Relaxed structures: Pb2CdI6

Hydrostatic pressure was applied to Pb2CdI6. The atoms and the lattice relaxed at each pressure.

Pb2CdI6 (P-31m), relaxed in PBEsol+D3 (GPAW):
{"group": "P-31m", "cell": {"a": 7.579, "c": 6.889}, "sites": [["Cd", "1a", 0, 0, 0], ["I", "6k", 0, 0.3136, 0.2639], ["Pb", "2c", "1/3", "2/3", 0]]}

Pb2CdI6 (P-31m), at 1.5 GPa, relaxed in HSE06+D3 (VASP):
{"group": "P-31m", "cell": {"a": 7.66, "c": 6.754}, "sites": [["Cd", "1a", 0, 0, 0], ["I", "6k", 0, 0.3138, 0.2663], ["Pb", "2c", "1/3", "2/3", 0]]}

Pb2CdI6 (P-31m), at 1.5 GPa, relaxed in rVV10 (our DFT code):
{"group": "P-31m", "cell": {"a": 7.673, "c": 6.763}, "sites": [["Cd", "1a", 0, 0, 0], ["I", "6k", 0, 0.3154, 0.2755], ["Pb", "2c", "1/3", "2/3", 0]]}

Pb2CdI6 (P-31m), at 1.5 GPa, relaxed in r2SCAN+D3(BJ) (our DFT code):
{"group": "P-31m", "cell": {"a": 7.613, "c": 6.796}, "sites": [["Cd", "1a", 0, 0, 0], ["I", "6k", 0, 0.3141, 0.2681], ["Pb", "2c", "1/3", "2/3", 0]]}

Pb2CdI6 (P-31m), at 1.5 GPa, relaxed in PBEsol+D3 (GPAW):
{"group": "P-31m", "cell": {"a": 7.424, "c": 6.7}, "sites": [["Cd", "1a", 0, 0, 0], ["I", "6k", 0, 0.3151, 0.2742], ["Pb", "2c", "1/3", "2/3", 0]]}

Pb2CdI6 (P-31m), at 1.5 GPa, relaxed in r2SCAN+rVV10 (VASP):
{"group": "P-31m", "cell": {"a": 7.589, "c": 6.803}, "sites": [["Cd", "1a", 0, 0, 0], ["I", "6k", 0, 0.3149, 0.2689], ["Pb", "2c", "1/3", "2/3", 0]]}

Pb2CdI6 (P-31m), at 1.5 GPa, relaxed in LDA (SIESTA):
{"group": "P-31m", "cell": {"a": 7.409, "c": 6.56}, "sites": [["Cd", "1a", 0, 0, 0], ["I", "6k", 0, 0.3131, 0.2786], ["Pb", "2c", "1/3", "2/3", 0]]}

Pb2CdI6 (P-31m), at 3 GPa, relaxed in HSE06+D3 (VASP):
{"group": "P-31m", "cell": {"a": 7.517, "c": 6.619}, "sites": [["Cd", "1a", 0, 0, 0], ["I", "6k", 0, 0.315, 0.2743], ["Pb", "2c", "1/3", "2/3", 0]]}

Pb2CdI6 (P-31m), at 3 GPa, relaxed in rVV10 (our DFT code):
{"group": "P-31m", "cell": {"a": 7.528, "c": 6.687}, "sites": [["Cd", "1a", 0, 0, 0], ["I", "6k", 0, 0.3166, 0.2812], ["Pb", "2c", "1/3", "2/3", 0]]}

Pb2CdI6 (P-31m), at 3 GPa, relaxed in r2SCAN+D3(BJ) (our DFT code):
{"group": "P-31m", "cell": {"a": 7.473, "c": 6.688}, "sites": [["Cd", "1a", 0, 0, 0], ["I", "6k", 0, 0.3153, 0.2749], ["Pb", "2c", "1/3", "2/3", 0]]}

Pb2CdI6 (P-31m), at 3 GPa, relaxed in PBEsol+D3 (GPAW):
{"group": "P-31m", "cell": {"a": 7.296, "c": 6.603}, "sites": [["Cd", "1a", 0, 0, 0], ["I", "6k", 0, 0.3162, 0.2806], ["Pb", "2c", "1/3", "2/3", 0]]}

Pb2CdI6 (P-31m), at 3 GPa, relaxed in r2SCAN+rVV10 (VASP):
{"group": "P-31m", "cell": {"a": 7.453, "c": 6.702}, "sites": [["Cd", "1a", 0, 0, 0], ["I", "6k", 0, 0.316, 0.2755], ["Pb", "2c", "1/3", "2/3", 0]]}

Pb2CdI6 (P-31m), at 3 GPa, relaxed in LDA (SIESTA):
{"group": "P-31m", "cell": {"a": 7.278, "c": 6.524}, "sites": [["Cd", "1a", 0, 0, 0], ["I", "6k", 0, 0.3146, 0.2836], ["Pb", "2c", "1/3", "2/3", 0]]}

Pb2CdI6 (P-31m), at 6 GPa, relaxed in HSE06+D3 (VASP):
{"group": "P-31m", "cell": {"a": 7.271, "c": 6.512}, "sites": [["Cd", "1a", 0, 0, 0], ["I", "6k", 0, 0.3169, 0.284], ["Pb", "2c", "1/3", "2/3", 0]]}

Pb2CdI6 (P-31m), at 6 GPa, relaxed in rVV10 (our DFT code):
{"group": "P-31m", "cell": {"a": 7.28, "c": 6.632}, "sites": [["Cd", "1a", 0, 0, 0], ["I", "6k", 0, 0.3184, 0.2886], ["Pb", "2c", "1/3", "2/3", 0]]}

Pb2CdI6 (P-31m), at 6 GPa, relaxed in r2SCAN+D3(BJ) (our DFT code):
{"group": "P-31m", "cell": {"a": 7.236, "c": 6.598}, "sites": [["Cd", "1a", 0, 0, 0], ["I", "6k", 0, 0.3172, 0.2835], ["Pb", "2c", "1/3", "2/3", 0]]}

Pb2CdI6 (P-31m), at 6 GPa, relaxed in PBEsol+D3 (GPAW):
{"group": "P-31m", "cell": {"a": 7.082, "c": 6.515}, "sites": [["Cd", "1a", 0, 0, 0], ["I", "6k", 0, 0.318, 0.2889], ["Pb", "2c", "1/3", "2/3", 0]]}

Pb2CdI6 (P-31m), at 6 GPa, relaxed in r2SCAN+rVV10 (VASP):
{"group": "P-31m", "cell": {"a": 7.223, "c": 6.616}, "sites": [["Cd", "1a", 0, 0, 0], ["I", "6k", 0, 0.3178, 0.2839], ["Pb", "2c", "1/3", "2/3", 0]]}

Pb2CdI6 (P-31m), at 6 GPa, relaxed in LDA (SIESTA):
{"group": "P-31m", "cell": {"a": 7.048, "c": 6.511}, "sites": [["Cd", "1a", 0, 0, 0], ["I", "6k", 0, 0.317, 0.2907], ["Pb", "2c", "1/3", "2/3", 0]]}
